Relaxed point defects in Ge2Mg9S8 (R3m)

Each is one defect in a periodic cell, named by the atoms that it adds and removes. Nearby atoms may have rearranged, and its site needn't be the most stable one. Unless it was free, the lattice is the bulk crystal's, which may come from another functional.

One S vacancy (Ge14Mg63S55), relaxed in r2SCAN:
132
Lattice="-9.9677 -3.4529 0 17.9419 -3.4529 0 1.9935 1.151 31.5099" pbc="T T T"
Ge -2.001 -3.457 0.52
Ge 1.996 -3.455 0.544
Ge 10.005 -3.484 0.472
Ge 13.963 -3.465 0.521
Ge -5.974 -3.445 0.519
Ge 5.993 -3.409 0.47
Ge -0.041 -0.018 0.471
Mg -5.981 -3.45 3.22
Mg -1.996 -3.452 3.221
Mg 1.992 -3.451 3.241
Mg 9.977 -3.461 3.193
Mg 13.954 -3.453 3.221
Mg 5.983 -3.436 3.192
Mg -0.016 -0.003 3.192
S 9.955 -5.761 4.045
S 5.979 -5.739 4.045
S 7.985 -2.307 4.047
S -3.988 -2.301 4.071
S -0.005 -2.295 4.065
S 3.993 -2.299 4.064
S 11.957 -2.306 4.064
Mg 9.963 -5.756 6.501
Mg 5.98 -5.749 6.501
Mg -3.988 -2.301 6.521
Mg -0.002 -2.296 6.516
Mg 3.991 -2.301 6.516
Mg 7.978 -2.303 6.503
Mg 11.958 -2.304 6.516
S 7.974 -4.603 7.349
S -0.002 -4.6 7.353
S 3.986 -4.605 7.353
S 11.955 -4.607 7.354
S 5.986 -1.152 7.355
S -1.995 -1.143 7.354
S 1.996 -1.149 7.353
Mg -0.001 -4.602 9.804
Mg 3.987 -4.604 9.803
Mg 7.974 -4.603 9.8
Mg 11.958 -4.605 9.804
Mg 5.983 -1.151 9.805
Mg -1.994 -1.147 9.804
Mg 1.994 -1.15 9.803
S -5.979 -3.454 10.646
S 1.994 -3.452 10.645
S 5.981 -3.454 10.646
S 9.966 -3.452 10.645
S 13.952 -3.453 10.646
S -1.993 -3.45 10.646
S 0.001 0.002 10.645
Mg -5.98 -3.453 13.097
Mg -1.992 -3.452 13.096
Mg 1.994 -3.452 13.096
Mg 5.98 -3.453 13.096
Mg 9.967 -3.452 13.095
Mg 13.954 -3.454 13.096
Mg 0 0.002 13.096
S 5.979 -5.755 13.938
S 9.968 -5.754 13.937
S -3.987 -2.303 13.939
S 0.001 -2.3 13.938
S 3.987 -2.302 13.94
S 7.974 -2.301 13.937
S 11.961 -2.302 13.937
Mg 9.967 -5.755 16.387
Mg -3.986 -2.305 16.389
Mg 0.003 -2.299 16.389
Mg 3.987 -2.302 16.39
Mg 7.975 -2.302 16.387
Mg 11.962 -2.303 16.387
Mg 15.945 -2.302 16.389
S 3.985 -4.603 17.235
S 7.972 -4.604 17.227
S 11.963 -4.606 17.227
S -1.993 -1.151 17.229
S 5.981 -1.154 17.235
S 1.996 -1.149 17.235
S 9.969 -1.149 17.227
Mg 3.979 -4.602 19.686
Mg 7.971 -4.605 19.676
Mg 11.964 -4.607 19.676
Mg -1.993 -1.151 19.679
Mg 5.983 -1.16 19.686
Mg 2.001 -1.146 19.686
Mg 9.97 -1.148 19.676
S -1.993 -3.454 20.52
S 5.978 -3.463 20.532
S 9.968 -3.453 20.505
S 13.955 -3.454 20.52
S 1.987 -3.446 20.532
S 0.001 0 20.52
S 3.998 0.002 20.532
Mg -1.994 -3.455 22.967
Mg 5.975 -3.48 22.986
Mg 9.968 -3.454 22.952
Mg 13.955 -3.453 22.967
Mg 1.974 -3.435 22.986
Mg 0.002 -0.001 22.967
Mg 4.014 0.007 22.986
S 9.979 -5.754 23.793
S -3.96 -2.287 23.842
S -0.026 -2.288 23.842
S 3.988 -2.303 23.802
S 7.971 -2.313 23.792
S 11.955 -2.294 23.792
S 15.95 -2.333 23.842
Mg 10.01 -5.76 26.238
Mg 3.988 -2.303 26.245
Mg 7.95 -2.337 26.237
Mg 11.944 -2.265 26.237
Mg 15.952 -2.517 26.301
Mg -3.803 -2.194 26.301
Mg -0.186 -2.198 26.301
S 12.023 -4.587 27.049
S 9.922 -1.108 27.049
S 7.96 -4.666 27.05
S 4.025 -4.639 27.051
S 1.946 -1.168 27.05
S 5.992 -1.103 27.051
Mg -1.995 -1.15 29.145
Mg 3.992 -4.592 29.489
Mg 7.964 -4.613 29.489
Mg 11.974 -4.608 29.488
Mg 2 -1.161 29.489
Mg 5.968 -1.153 29.49
Mg 9.963 -1.139 29.488
Ge 1.995 -3.453 30.944
Ge 5.975 -3.453 30.947
Ge 9.967 -3.455 30.905
Ge 14.021 -3.486 30.885
Ge -2.001 -3.378 30.884
Ge -0.065 -0.046 30.884
Ge 3.985 -0.007 30.944
